Relaxed structures: P-421c Pd4Se(100) on I4/mmm Pt2Si(112)

3 cells of Pd4Se(100) on 4 of Pt2Si(112), with [001] along [1-10]; the film is strained by +3.4% and −1.9% in the plane and −0.6% along its normal. The learned potential PET-MAD placed the film on the substrate, for up to three pairs of terminations. DFT then relaxed up to 6 Å on each side of the interface, with the rest of the substrate held and the rest of the film rigid, and the same atoms of each slab alone.

The interface (60 Pd, 48 Pt, 15 Se and 24 Si atoms), relaxed in r2SCAN+rVV10:
147
Lattice="0 5.569 0 -16.3057 0 0 0 0 38.4" pbc="T T F"
Si -13.892 2.789 7.263
Si -9.815 2.789 7.263
Si -5.739 2.789 7.263
Si -1.663 2.789 7.263
Pt -15.929 1.43 7.377
Pt -11.853 1.43 7.377
Pt -7.777 1.43 7.377
Pt -3.7 1.43 7.377
Pt -15.928 4.143 7.38
Pt -11.852 4.143 7.38
Pt -7.776 4.143 7.38
Pt -3.699 4.143 7.38
Si -15.943 0.004 9.268
Si -11.867 0.004 9.268
Si -7.79 0.004 9.268
Si -3.714 0.004 9.268
Pt -13.901 1.387 9.334
Pt -9.825 1.387 9.334
Pt -5.748 1.387 9.334
Pt -1.672 1.387 9.334
Pt -13.902 4.186 9.337
Pt -9.825 4.186 9.337
Pt -5.749 4.186 9.337
Pt -1.672 4.186 9.337
Pt -15.971 1.393 11.328
Pt -11.895 1.393 11.328
Pt -7.819 1.393 11.328
Pt -3.742 1.393 11.328
Si -13.936 2.785 11.321
Si -9.859 2.785 11.321
Si -5.783 2.785 11.321
Si -1.706 2.785 11.321
Pt -15.972 4.177 11.328
Pt -11.896 4.177 11.328
Pt -7.819 4.177 11.328
Pt -3.743 4.177 11.328
Si -7.828 0.01 13.309
Pt -13.931 1.379 13.33
Pt -9.885 1.382 13.331
Pt -5.767 1.411 13.337
Pt -1.714 1.39 13.323
Pt -13.93 4.167 13.335
Pt -9.882 4.167 13.348
Pt -5.769 4.199 13.323
Pt -1.729 4.182 13.318
Si -15.976 5.568 13.318
Si -3.746 0.008 13.358
Si -11.904 5.545 13.376
Pt -15.984 1.384 15.3
Pt -7.837 1.439 15.261
Si -13.965 2.763 15.346
Si -1.711 2.781 15.331
Pt -16.011 4.175 15.257
Pt -7.799 4.191 15.266
Pt -11.925 1.354 15.363
Pt -3.731 1.398 15.35
Si -9.904 2.757 15.366
Si -5.758 2.846 15.356
Pt -11.94 4.159 15.421
Pt -3.743 4.205 15.378
Si -7.809 0.074 17.233
Pt -5.795 1.414 17.231
Pt -13.956 1.337 17.281
Pt -9.935 1.355 17.334
Pt -1.682 1.392 17.282
Pt -14.166 4.132 17.273
Pt -9.72 4.167 17.259
Pt -1.639 4.172 17.257
Si -16.009 0.041 17.435
Pt -5.795 4.199 17.378
Si -11.877 5.447 17.582
Si -3.767 5.566 17.55
Pd -12.024 3.03 18.337
Pd -7.871 2.63 18.635
Pd -3.626 2.835 18.577
Pd -15.9 1.6 19.265
Pd -16.089 4.347 19.423
Pd -7.862 5.378 19.47
Pd -2.45 5.416 19.526
Pd -13.3 5.458 19.509
Pd -5.023 0.666 19.692
Pd -10.57 4.948 19.73
Pd -10.213 2.083 19.985
Pd -5.666 3.639 20.106
Se -12.568 1.905 20.696
Se -1.63 1.878 20.653
Se -7.015 1.743 20.803
Pd -14.122 3.634 21.3
Pd -3.185 3.605 21.35
Pd -8.51 3.625 21.427
Pd -14.592 0.869 21.802
Pd -9.037 0.821 22.007
Pd -3.593 0.875 21.99
Pd -0.918 5.391 21.984
Pd -11.859 5.442 22.097
Pd -6.344 5.355 22.19
Pd -11.303 2.646 22.624
Pd -0.367 2.637 22.558
Pd -5.802 2.581 22.721
Se -9.839 4.513 23.326
Se -4.323 4.516 23.34
Se -15.252 4.555 23.308
Pd -13.795 2.615 23.969
Pd -8.328 2.63 24.016
Pd -2.83 2.631 23.986
Pd -13.216 5.396 24.505
Pd -7.78 5.396 24.505
Pd -2.345 5.396 24.505
Pd -15.93 0.886 24.721
Pd -10.495 0.886 24.721
Pd -5.06 0.886 24.721
Pd -11.032 3.672 25.258
Pd -5.597 3.672 25.258
Pd -0.161 3.672 25.258
Se -12.502 1.749 25.919
Se -7.067 1.749 25.919
Se -1.632 1.749 25.919
Pd -13.979 3.667 26.611
Pd -8.543 3.667 26.611
Pd -3.108 3.667 26.611
Pd -14.507 0.918 27.131
Pd -9.072 0.918 27.131
Pd -3.636 0.918 27.131
Pd -11.766 5.402 27.302
Pd -6.331 5.402 27.302
Pd -0.896 5.402 27.302
Pd -11.307 2.64 27.825
Pd -5.872 2.64 27.825
Pd -0.437 2.64 27.825
Se -15.178 4.566 28.561
Se -9.743 4.566 28.561
Se -4.307 4.566 28.561
Pd -13.832 2.673 29.357
Pd -8.396 2.673 29.357
Pd -2.961 2.673 29.357
Pd -13.216 5.503 29.707
Pd -7.78 5.503 29.707
Pd -2.345 5.503 29.707
Pd -15.972 0.904 29.905
Pd -10.537 0.904 29.905
Pd -5.102 0.904 29.905
Pd -11.22 3.684 30.32
Pd -5.785 3.684 30.32
Pd -0.35 3.684 30.32
Se -12.446 1.754 31.152
Se -7.011 1.754 31.152
Se -1.575 1.754 31.152

The strained slab of P-421c Pd4Se(100) alone (60 Pd and 15 Se atoms), relaxed in r2SCAN+rVV10:
75
Lattice="0 5.569 0 -16.3057 0 0 0 0 25.6" pbc="T T F"
Pd -14.011 2.711 6.673
Pd -8.574 2.716 6.671
Pd -3.135 2.71 6.672
Pd -13.288 5.34 7.293
Pd -7.848 5.342 7.295
Pd -2.419 5.34 7.291
Pd -15.876 0.774 7.47
Pd -10.436 0.778 7.472
Pd -5.005 0.78 7.47
Pd -10.97 3.695 7.708
Pd -5.529 3.695 7.707
Pd -0.101 3.692 7.708
Se -12.459 1.836 8.259
Se -7.025 1.841 8.259
Se -1.589 1.834 8.263
Pd -14.049 3.618 9.202
Pd -8.615 3.619 9.202
Pd -3.177 3.618 9.203
Pd -14.431 0.897 9.729
Pd -8.994 0.897 9.731
Pd -3.561 0.897 9.73
Pd -11.835 5.364 9.859
Pd -6.399 5.364 9.859
Pd -0.965 5.364 9.86
Pd -11.325 2.575 10.356
Pd -5.89 2.575 10.356
Pd -0.453 2.575 10.358
Se -15.284 4.544 11.065
Se -9.85 4.544 11.065
Se -4.414 4.543 11.065
Pd -13.784 2.642 11.775
Pd -8.349 2.642 11.775
Pd -2.914 2.642 11.775
Pd -13.244 5.406 12.251
Pd -7.809 5.406 12.251
Pd -2.374 5.406 12.251
Pd -15.959 0.896 12.467
Pd -10.524 0.896 12.467
Pd -5.088 0.896 12.467
Pd -11.06 3.682 13.003
Pd -5.625 3.682 13.003
Pd -0.19 3.682 13.003
Se -12.531 1.76 13.665
Se -7.096 1.76 13.665
Se -1.66 1.76 13.665
Pd -14.007 3.677 14.356
Pd -8.572 3.677 14.356
Pd -3.137 3.677 14.356
Pd -14.535 0.928 14.876
Pd -9.1 0.928 14.876
Pd -3.665 0.928 14.876
Pd -11.795 5.412 15.047
Pd -6.359 5.412 15.047
Pd -0.924 5.412 15.047
Pd -11.336 2.651 15.571
Pd -5.9 2.651 15.571
Pd -0.465 2.651 15.571
Se -15.206 4.576 16.307
Se -9.771 4.576 16.307
Se -4.336 4.576 16.307
Pd -13.86 2.683 17.103
Pd -8.425 2.683 17.103
Pd -2.99 2.683 17.103
Pd -13.244 5.514 17.453
Pd -7.809 5.514 17.453
Pd -2.373 5.514 17.453
Pd -16.001 0.915 17.651
Pd -10.566 0.915 17.651
Pd -5.13 0.915 17.651
Pd -11.249 3.694 18.065
Pd -5.813 3.694 18.065
Pd -0.378 3.694 18.065
Se -12.474 1.764 18.898
Se -7.039 1.764 18.898
Se -1.604 1.764 18.898

The interface (60 Pd, 48 Pt, 15 Se and 24 Si atoms), relaxed in r2SCAN+rVV10:
147
Lattice="0 5.569 0 -16.3057 0 0 0 0 38.4" pbc="T T F"
Si -13.892 2.789 7.325
Si -9.815 2.789 7.325
Si -5.739 2.789 7.325
Si -1.663 2.789 7.325
Pt -15.929 1.43 7.439
Pt -11.853 1.43 7.439
Pt -7.777 1.43 7.439
Pt -3.7 1.43 7.439
Pt -15.928 4.143 7.442
Pt -11.852 4.143 7.442
Pt -7.776 4.143 7.442
Pt -3.699 4.143 7.442
Si -15.943 0.004 9.33
Si -11.867 0.004 9.33
Si -7.79 0.004 9.33
Si -3.714 0.004 9.33
Pt -13.901 1.387 9.396
Pt -9.825 1.387 9.396
Pt -5.748 1.387 9.396
Pt -1.672 1.387 9.396
Pt -13.902 4.186 9.399
Pt -9.825 4.186 9.399
Pt -5.749 4.186 9.399
Pt -1.672 4.186 9.399
Pt -15.971 1.393 11.39
Pt -11.895 1.393 11.39
Pt -7.819 1.393 11.39
Pt -3.742 1.393 11.39
Si -13.936 2.785 11.383
Si -9.859 2.785 11.383
Si -5.783 2.785 11.383
Si -1.706 2.785 11.383
Pt -15.972 4.177 11.39
Pt -11.896 4.177 11.39
Pt -7.819 4.177 11.39
Pt -3.743 4.177 11.39
Si -11.897 0.005 13.396
Si -7.826 0.01 13.412
Si -3.774 0.005 13.404
Pt -13.941 1.388 13.392
Pt -9.858 1.394 13.408
Pt -5.797 1.396 13.411
Pt -1.737 1.383 13.393
Pt -13.941 4.182 13.379
Pt -9.864 4.18 13.396
Pt -5.804 4.172 13.402
Pt -1.737 4.17 13.397
Si -15.995 5.562 13.377
Pt -15.993 4.121 15.342
Pt -16.005 1.36 15.352
Pt -11.917 1.406 15.383
Pt -3.792 1.389 15.43
Si -13.95 2.796 15.402
Si -9.887 2.78 15.421
Si -1.741 2.761 15.429
Pt -11.933 4.195 15.371
Pt -7.835 4.177 15.384
Pt -3.8 4.152 15.373
Pt -7.846 1.382 15.451
Si -5.827 2.767 15.476
Pt -13.967 1.359 17.309
Pt -1.812 4.174 17.344
Pt -9.906 4.287 17.253
Si -15.976 5.423 17.349
Pt -1.674 1.361 17.373
Pt -10.004 1.489 17.446
Pt -13.911 4.13 17.407
Pt -5.857 4.248 17.408
Si -3.846 5.544 17.379
Si -7.865 0.023 17.531
Si -11.957 0.062 17.529
Pt -5.91 1.481 17.545
Pd -7.913 3.114 18.809
Se -16.062 2.012 19.156
Pd -11.636 4.092 19.299
Pd -0.061 4.381 19.446
Pd -2.967 0.08 19.52
Pd -9.014 0.091 19.587
Pd -14.066 0.131 19.688
Se -4.608 2.112 19.675
Pd -2.26 2.83 19.876
Pd -13.929 2.816 20.087
Pd -5.435 4.334 20.155
Se -9.841 2.559 20.288
Pd -6.637 1.268 20.581
Pd -11.677 1.07 20.686
Pd -0.559 0.872 21.059
Se -7.623 4.661 21.502
Se -13.035 4.606 21.579
Se -2.267 4.595 21.703
Pd -3.905 1.013 22.006
Pd -14.431 1.047 22.244
Pd -9.074 1.035 22.204
Pd -15.214 3.829 22.541
Pd -9.679 3.788 22.64
Pd -4.328 3.796 22.698
Pd -1.579 2.623 22.922
Pd -12.358 2.701 22.933
Pd -6.943 2.764 22.932
Pd -6.431 0.012 23.38
Pd -11.776 5.541 23.428
Pd -0.984 5.481 23.541
Se -15.804 1.896 24.11
Se -4.941 1.859 24.149
Se -10.375 1.879 24.172
Pd -14.342 5.513 24.765
Pd -8.907 5.513 24.765
Pd -3.472 5.513 24.765
Pd -13.809 2.731 25.302
Pd -8.373 2.731 25.302
Pd -2.938 2.731 25.302
Pd -11.088 3.79 25.519
Pd -5.653 3.79 25.519
Pd -0.217 3.79 25.519
Pd -11.625 1.007 26.055
Pd -6.189 1.007 26.055
Pd -0.754 1.007 26.055
Se -13.128 4.65 26.703
Se -7.692 4.65 26.703
Se -2.257 4.65 26.703
Pd -14.592 1.024 27.431
Pd -9.157 1.024 27.431
Pd -3.721 1.024 27.431
Pd -15.091 3.813 27.934
Pd -9.656 3.813 27.934
Pd -4.221 3.813 27.934
Pd -12.298 2.743 28.066
Pd -6.863 2.743 28.066
Pd -1.427 2.743 28.066
Pd -11.92 5.566 28.585
Pd -6.484 5.566 28.585
Pd -1.049 5.566 28.585
Se -15.729 1.861 29.514
Se -10.294 1.861 29.514
Se -4.859 1.861 29.514
Pd -14.313 5.543 30.109
Pd -8.878 5.543 30.109
Pd -3.442 5.543 30.109
Pd -13.713 2.924 30.358
Pd -8.277 2.924 30.358
Pd -2.842 2.924 30.358
Pd -11.157 3.887 30.546
Pd -5.722 3.887 30.546
Pd -0.286 3.887 30.546
Pd -11.87 0.944 31.072
Pd -6.435 0.944 31.072
Pd -1 0.944 31.072

The strained slab of P-421c Pd4Se(100) alone (60 Pd and 15 Se atoms), relaxed in r2SCAN+rVV10:
75
Lattice="0 5.569 0 -16.3057 0 0 0 0 25.6" pbc="T T F"
Se -15.789 1.86 6.742
Se -10.353 1.86 6.742
Se -4.918 1.861 6.742
Pd -14.58 5.467 7.529
Pd -9.145 5.467 7.529
Pd -3.709 5.468 7.529
Pd -13.848 2.652 7.992
Pd -8.412 2.652 7.992
Pd -2.977 2.652 7.991
Pd -11.078 3.648 8.225
Pd -5.643 3.649 8.225
Pd -0.207 3.648 8.225
Pd -11.649 0.922 8.582
Pd -6.213 0.922 8.583
Pd -0.778 0.922 8.582
Se -13.083 4.618 9.269
Se -7.648 4.618 9.269
Se -2.212 4.618 9.269
Pd -14.607 0.964 10.048
Pd -9.172 0.964 10.048
Pd -3.736 0.964 10.049
Pd -15.103 3.791 10.582
Pd -9.668 3.791 10.582
Pd -4.232 3.791 10.582
Pd -12.414 2.691 10.714
Pd -6.979 2.692 10.714
Pd -1.543 2.692 10.714
Pd -11.877 5.499 11.246
Pd -6.441 5.499 11.246
Pd -1.006 5.499 11.246
Se -15.832 1.849 11.955
Se -10.397 1.849 11.956
Se -4.961 1.849 11.955
Pd -14.34 5.508 12.59
Pd -8.904 5.508 12.59
Pd -3.469 5.508 12.59
Pd -13.806 2.726 13.127
Pd -8.371 2.726 13.127
Pd -2.935 2.726 13.127
Pd -11.085 3.785 13.343
Pd -5.65 3.785 13.343
Pd -0.215 3.785 13.343
Pd -11.622 1.002 13.879
Pd -6.187 1.002 13.879
Pd -0.751 1.002 13.879
Se -13.125 4.644 14.528
Se -7.69 4.644 14.528
Se -2.255 4.644 14.528
Pd -14.589 1.018 15.256
Pd -9.154 1.018 15.256
Pd -3.719 1.018 15.256
Pd -15.089 3.807 15.758
Pd -9.654 3.807 15.758
Pd -4.218 3.807 15.758
Pd -12.295 2.738 15.891
Pd -6.86 2.738 15.891
Pd -1.425 2.738 15.891
Pd -11.917 5.561 16.41
Pd -6.482 5.561 16.41
Pd -1.047 5.561 16.41
Se -15.727 1.856 17.338
Se -10.291 1.856 17.338
Se -4.856 1.856 17.338
Pd -14.31 5.538 17.934
Pd -8.875 5.538 17.934
Pd -3.44 5.538 17.934
Pd -13.71 2.919 18.183
Pd -8.275 2.919 18.183
Pd -2.84 2.919 18.183
Pd -11.154 3.882 18.37
Pd -5.719 3.882 18.37
Pd -0.284 3.882 18.37
Pd -11.868 0.938 18.897
Pd -6.432 0.938 18.897
Pd -0.997 0.938 18.897
